Relaxed structures: P63mc CdS(0001)A on F-43m InP(111)B

4 cells of CdS(0001)A on 4 of InP(111)B, with [1-210] along [10-1]; the film is strained by +0.3% and +0.3% in the plane and −0.3% along its normal. The learned potential PET-MAD placed the film on the substrate, for up to three pairs of terminations. DFT then relaxed up to 6 Å on each side of the interface, with the rest of the substrate held and the rest of the film rigid, and the same atoms of each slab alone.

The interface (28 Cd, 28 In, 28 P and 28 S atoms), relaxed in r2SCAN+rVV10:
112
Lattice="8.3241 0 0 -4.162 7.2089 0 0 0 60.48" pbc="T T F"
P -2.079 6.01 6.875
In -2.077 3.839 8.443
In -3.952 7.098 8.449
In -0.203 7.091 8.45
P 6.247 1.202 9.033
In 2.088 3.614 9.334
P 2.087 1.191 9.624
P -0.014 4.817 9.623
P 4.189 4.822 9.625
In 6.242 1.203 11.813
In 2.081 1.203 12.149
In 0.002 4.806 12.149
In 4.161 4.806 12.15
P 0 2.403 12.909
P 4.162 2.403 12.909
P -2.081 6.007 12.909
P 2.081 6.007 12.909
In 0 2.403 15.458
In 4.162 2.403 15.458
In -2.081 6.007 15.458
In 2.081 6.007 15.458
P 0 0 16.308
P 4.162 0 16.308
P -2.081 3.604 16.308
P 2.081 3.604 16.308
In 0 0 18.856
In 4.162 0 18.856
In -2.081 3.604 18.856
In 2.081 3.604 18.856
P 2.081 1.202 19.706
P 6.243 1.202 19.706
P 0 4.806 19.706
P 4.162 4.806 19.706
In 2.081 1.202 22.255
In 6.243 1.202 22.255
In 0 4.806 22.255
In 4.162 4.806 22.255
P 0 2.403 23.104
P 4.162 2.403 23.104
P -2.081 6.007 23.104
P 2.081 6.007 23.104
In -0.003 2.395 25.648
In -2.09 6.011 25.649
In 2.084 6.011 25.648
In 4.159 2.403 25.658
P -2.071 3.61 26.501
P 2.068 3.61 26.501
P -0.001 7.195 26.501
P 4.16 7.207 26.489
In 4.157 0.089 29.045
In 2.152 3.558 29.045
In 6.16 3.558 29.045
In 4.157 7.207 29.036
P 2.054 1.186 29.938
P 6.262 1.186 29.938
S -0.002 4.802 29.882
P 4.157 4.829 29.937
Cd 2.088 1.204 32.48
Cd 6.223 1.204 32.48
Cd -0.005 4.8 32.544
Cd 4.155 4.784 32.48
S -0.004 2.396 33.331
S -2.085 6 33.329
S 2.076 6 33.33
S 4.158 2.396 33.362
Cd 0.002 2.389 35.867
Cd 4.164 2.388 35.883
Cd -2.077 5.991 35.866
Cd 2.082 5.991 35.867
S 2.081 1.187 36.695
S 6.243 1.187 36.695
S 0 4.792 36.695
S 4.162 4.792 36.695
Cd 2.081 1.187 39.239
Cd 6.243 1.187 39.239
Cd 0 4.792 39.239
Cd 4.162 4.792 39.239
S 0 2.389 40.066
S 4.162 2.389 40.066
S -2.081 5.993 40.066
S 2.081 5.993 40.066
Cd 0 2.389 42.61
Cd 4.162 2.389 42.61
Cd -2.081 5.993 42.61
Cd 2.081 5.993 42.61
S 2.081 1.187 43.437
S 6.243 1.187 43.437
S 0 4.792 43.437
S 4.162 4.792 43.437
Cd 2.081 1.187 45.981
Cd 6.243 1.187 45.981
Cd 0 4.792 45.981
Cd 4.162 4.792 45.981
S 0 2.389 46.808
S 4.162 2.389 46.808
S -2.081 5.993 46.808
S 2.081 5.993 46.808
Cd -0.018 2.379 49.351
Cd 4.164 2.378 49.35
Cd -2.088 5.987 49.351
Cd 2.074 6 49.351
S 6.236 1.183 50.122
S 2.074 1.177 50.173
S -0.012 4.79 50.177
S 4.16 4.789 50.174
Cd 6.235 1.178 52.687
Cd 2.074 1.63 52.662
Cd 0.381 4.554 52.667
Cd 3.757 4.552 52.665
S -0.052 2.35 53.635
S 4.2 2.348 53.638
S 2.07 6.038 53.633

The strained slab of P63mc CdS(0001)A alone (28 Cd and 28 S atoms), relaxed in r2SCAN+rVV10:
56
Lattice="8.3241 0 0 -4.162 7.2089 0 0 0 35.84" pbc="T T F"
S 2.088 3.591 6.496
Cd 2.085 1.437 7.968
Cd 0.224 4.668 7.966
Cd 3.952 4.669 7.968
S -2.072 5.991 8.554
Cd 6.243 1.193 8.988
S 0.01 2.391 9.144
S 2.089 5.991 9.143
S 4.156 2.395 9.151
Cd -2.075 5.987 11.241
Cd 0.031 2.398 11.653
Cd 4.14 2.398 11.66
Cd 2.085 5.957 11.652
S 2.084 1.182 12.38
S 6.246 1.182 12.38
S 0.003 4.787 12.38
S 4.165 4.787 12.38
Cd 2.084 1.182 14.924
Cd 6.246 1.182 14.924
Cd 0.003 4.787 14.924
Cd 4.165 4.787 14.924
S 0.003 2.384 15.751
S 4.165 2.384 15.751
S -2.078 5.988 15.751
S 2.084 5.988 15.751
Cd 0.002 2.384 18.295
Cd 4.165 2.384 18.295
Cd -2.079 5.988 18.295
Cd 2.084 5.988 18.295
S 2.084 1.182 19.122
S 6.246 1.182 19.122
S 0.003 4.787 19.122
S 4.165 4.787 19.122
Cd 2.084 1.182 21.666
Cd 6.246 1.182 21.666
Cd 0.003 4.787 21.666
Cd 4.165 4.787 21.666
S 0.003 2.384 22.493
S 4.165 2.384 22.493
S -2.078 5.988 22.493
S 2.084 5.988 22.493
Cd -0.015 2.374 25.036
Cd 4.166 2.373 25.035
Cd -2.086 5.982 25.036
Cd 2.077 5.994 25.036
S 6.238 1.177 25.806
S 2.076 1.171 25.858
S -0.009 4.785 25.861
S 4.163 4.784 25.859
Cd 2.077 1.625 28.347
Cd 3.759 4.547 28.35
Cd 6.238 1.173 28.371
Cd 0.383 4.549 28.351
S -0.05 2.345 29.32
S 4.203 2.343 29.323
S 2.072 6.033 29.317

The interface (28 Cd, 28 In, 28 P and 28 S atoms), relaxed in r2SCAN+rVV10:
112
Lattice="8.3241 0 0 -4.162 7.2089 0 0 0 60.48" pbc="T T F"
In 4.173 2.575 7.673
In -2.222 5.916 7.672
In 2.248 5.921 7.671
P 0.015 0.289 7.788
P -1.818 3.456 7.788
P 1.844 3.461 7.784
P 0.013 7.205 7.856
In 0.009 0.018 10.376
In -2.058 3.595 10.376
In 2.071 3.595 10.374
In 0.01 7.208 10.466
P 4.169 4.805 11.245
P 2.083 1.206 11.264
P 6.259 1.204 11.265
P 0.007 4.796 11.264
In 2.081 1.202 13.805
In 6.243 1.202 13.805
In 0 4.806 13.805
In 4.162 4.806 13.805
P 0 2.403 14.654
P 4.162 2.403 14.654
P -2.081 6.007 14.654
P 2.081 6.007 14.654
In 0 2.403 17.203
In 4.162 2.403 17.203
In -2.081 6.007 17.203
In 2.081 6.007 17.203
P 0 0 18.052
P 4.162 0 18.052
P -2.081 3.604 18.052
P 2.081 3.604 18.052
In 0 0 20.601
In 4.162 0 20.601
In -2.081 3.604 20.601
In 2.081 3.604 20.601
P 2.081 1.202 21.451
P 6.243 1.202 21.451
P 0 4.806 21.451
P 4.162 4.806 21.451
In 2.081 1.202 23.999
In 6.243 1.202 23.999
In 0 4.806 23.999
In 4.162 4.806 23.999
P 0.005 2.404 24.848
P 4.159 2.404 24.848
P -2.08 6.006 24.834
P 2.082 6.001 24.848
In -0.032 2.381 27.395
In 4.19 2.38 27.395
In -2.083 6.002 27.378
In 2.079 6.036 27.395
P -2.082 3.609 28.24
P 2.081 3.597 28.234
P -4.153 7.197 28.239
P -0.01 7.197 28.24
Cd 4.2 0.01 30.738
Cd 8.28 0.011 30.736
Cd 6.24 3.544 30.738
In 2.08 3.591 30.745
S 2.081 1.231 31.679
S 6.242 1.187 31.729
S 0.04 4.768 31.68
S 4.123 4.769 31.68
Cd 2.092 1.179 34.222
Cd 6.254 1.167 34.236
Cd 0.019 4.767 34.222
Cd 4.165 4.767 34.222
S 6.252 3.581 35.045
S 0 7.172 35.044
S 4.179 7.172 35.044
S 2.09 3.573 35.055
Cd 2.084 3.573 37.58
Cd 6.246 3.573 37.58
Cd 0.003 7.178 37.58
Cd 4.165 7.178 37.58
S 2.084 1.17 38.407
S 6.247 1.17 38.407
S 0.003 4.775 38.407
S 4.165 4.775 38.407
Cd 2.084 1.17 40.951
Cd 6.246 1.17 40.951
Cd 0.003 4.775 40.951
Cd 4.165 4.775 40.951
S 2.084 3.573 41.778
S 6.246 3.573 41.778
S 0.003 7.178 41.778
S 4.165 7.178 41.778
Cd 2.084 3.573 44.322
Cd 6.246 3.573 44.322
Cd 0.003 7.178 44.322
Cd 4.165 7.178 44.322
S 2.084 1.17 45.149
S 6.247 1.17 45.149
S 0.003 4.775 45.149
S 4.165 4.775 45.149
Cd 2.084 1.17 47.693
Cd 6.246 1.17 47.693
Cd 0.003 4.775 47.693
Cd 4.165 4.775 47.693
S 2.079 3.579 48.443
S 6.252 3.577 48.447
S 0.004 7.172 48.441
S 4.163 7.176 48.655
Cd 1.905 3.692 50.948
Cd -0.015 6.969 50.948
Cd -1.925 3.673 50.959
Cd 4.134 7.173 51.262
S 2.147 1.216 51.845
S 6.144 1.221 51.876
S 4.159 4.669 51.917
S -0.012 4.771 52.056
Cd 4.132 2.351 52.832

The strained slab of P63mc CdS(0001)A alone (28 Cd and 28 S atoms), relaxed in r2SCAN+rVV10:
56
Lattice="8.3241 0 0 -4.162 7.2089 0 0 0 34.56" pbc="T T F"
S 2.102 1.37 6.714
Cd -2.067 3.719 6.662
S 0.191 4.663 6.707
S 4 4.661 6.707
Cd -3.998 7.086 6.665
Cd -0.114 7.093 6.667
S 6.267 1.157 6.764
Cd 2.099 1.211 9.236
Cd 0.067 4.726 9.228
Cd 4.125 4.725 9.229
Cd 6.262 1.155 9.346
S -2.065 3.58 10.097
S -4.126 7.147 10.098
S -0.001 7.148 10.096
S 2.096 3.557 10.159
Cd 2.091 3.551 12.646
Cd 6.253 3.551 12.646
Cd 0.01 7.156 12.646
Cd 4.172 7.156 12.646
S 2.091 1.148 13.473
S 6.253 1.148 13.473
S 0.01 4.753 13.473
S 4.172 4.753 13.473
Cd 2.091 1.148 16.017
Cd 6.253 1.148 16.017
Cd 0.01 4.753 16.017
Cd 4.172 4.753 16.017
S 2.091 3.551 16.844
S 6.253 3.551 16.844
S 0.01 7.156 16.844
S 4.172 7.156 16.844
Cd 2.091 3.551 19.388
Cd 6.253 3.551 19.388
Cd 0.01 7.156 19.388
Cd 4.172 7.156 19.388
S 2.091 1.148 20.215
S 6.253 1.148 20.215
S 0.01 4.753 20.215
S 4.172 4.753 20.215
Cd 2.091 1.148 22.76
Cd 6.253 1.148 22.76
Cd 0.01 4.753 22.76
Cd 4.172 4.753 22.76
S 2.085 3.557 23.509
S 6.258 3.555 23.513
S 0.011 7.15 23.508
S 4.169 7.154 23.721
Cd -1.918 3.651 26.025
Cd 1.912 3.67 26.014
Cd -0.008 6.947 26.014
Cd 4.141 7.151 26.328
S 2.153 1.194 26.912
S 6.151 1.199 26.942
S 4.165 4.647 26.983
S -0.005 4.749 27.122
Cd 4.139 2.329 27.898

The interface (28 Cd, 28 In, 28 P and 28 S atoms), relaxed in r2SCAN+rVV10:
112
Lattice="8.3241 0 0 -4.162 7.2089 0 0 0 60.48" pbc="T T F"
In 4.173 2.575 7.855
In -2.222 5.916 7.854
In 2.248 5.921 7.853
P 0.015 0.289 7.971
P -1.818 3.456 7.97
P 1.844 3.461 7.967
P 0.013 7.205 8.039
In 0.009 0.018 10.558
In -2.058 3.595 10.558
In 2.071 3.595 10.556
In 0.01 7.208 10.649
P 2.083 1.206 11.446
P 6.259 1.204 11.447
P 0.007 4.796 11.447
P 4.169 4.805 11.428
In 2.081 1.202 13.987
In 6.243 1.202 13.987
In 0 4.806 13.987
In 4.162 4.806 13.987
P 0 2.403 14.836
P 4.162 2.403 14.836
P -2.081 6.007 14.836
P 2.081 6.007 14.836
In 0 2.403 17.385
In 4.162 2.403 17.385
In -2.081 6.007 17.385
In 2.081 6.007 17.385
P 0 0 18.235
P 4.162 0 18.235
P -2.081 3.604 18.235
P 2.081 3.604 18.235
In 0 0 20.783
In 4.162 0 20.783
In -2.081 3.604 20.783
In 2.081 3.604 20.783
P 2.081 1.202 21.633
P 6.243 1.202 21.633
P 0 4.806 21.633
P 4.162 4.806 21.633
In 2.081 1.202 24.182
In 6.243 1.202 24.182
In 0 4.806 24.182
In 4.162 4.806 24.182
P 4.144 2.393 24.942
P 0.017 2.395 25.037
P -2.08 6.02 25.049
P 2.084 6.01 25.098
In 4.039 2.345 27.461
In 0.103 2.309 27.592
In -2.139 6.129 27.605
In 2.082 6.026 27.685
P 6.224 3.573 28.039
P 4.144 0.047 28.573
P 2.118 3.595 28.582
P 8.309 0.006 28.671
S 5.549 3.083 29.978
In -0.366 4.653 30.125
Cd 4.453 0.344 31.152
Cd 2.432 3.693 31.184
Cd 0.126 0.106 31.268
S 2.203 6.104 32.202
S -1.932 6.202 32.34
S 0.218 2.477 32.359
Cd -2.082 3.645 32.429
S 4.062 2.381 32.618
Cd 2.203 6.111 34.769
Cd 0.177 2.47 34.888
Cd -1.962 6.177 34.873
Cd 4.255 2.487 35.12
S 0.123 0.101 35.739
S 4.285 0.101 35.739
S -1.958 3.705 35.739
S 2.204 3.705 35.739
Cd 0.123 0.1 38.283
Cd 4.285 0.1 38.283
Cd -1.958 3.705 38.283
Cd 2.204 3.705 38.283
S 0.123 2.503 39.11
S 4.285 2.503 39.11
S -1.958 6.108 39.11
S 2.204 6.108 39.11
Cd 0.123 2.503 41.654
Cd 4.285 2.503 41.654
Cd -1.958 6.108 41.654
Cd 2.204 6.108 41.654
S 0.123 0.101 42.481
S 4.285 0.101 42.481
S -1.958 3.705 42.481
S 2.204 3.705 42.481
Cd 0.123 0.1 45.025
Cd 4.285 0.1 45.025
Cd -1.958 3.705 45.025
Cd 2.204 3.705 45.025
S 0.123 2.503 45.852
S 4.285 2.503 45.852
S -1.958 6.108 45.852
S 2.204 6.108 45.852
Cd 0.125 2.512 48.395
Cd 4.267 2.514 48.395
Cd -1.968 6.111 48.395
Cd 2.195 6.101 48.395
S 0.119 0.101 49.218
S 4.271 0.102 49.217
S -1.965 3.715 49.221
S 2.196 3.709 49.166
Cd 4.665 0.328 51.706
Cd 8.037 0.332 51.709
Cd 6.35 3.256 51.711
Cd 2.192 3.707 51.731
S 0.156 2.536 52.677
S 4.225 2.529 52.679
S 2.187 6.054 52.682
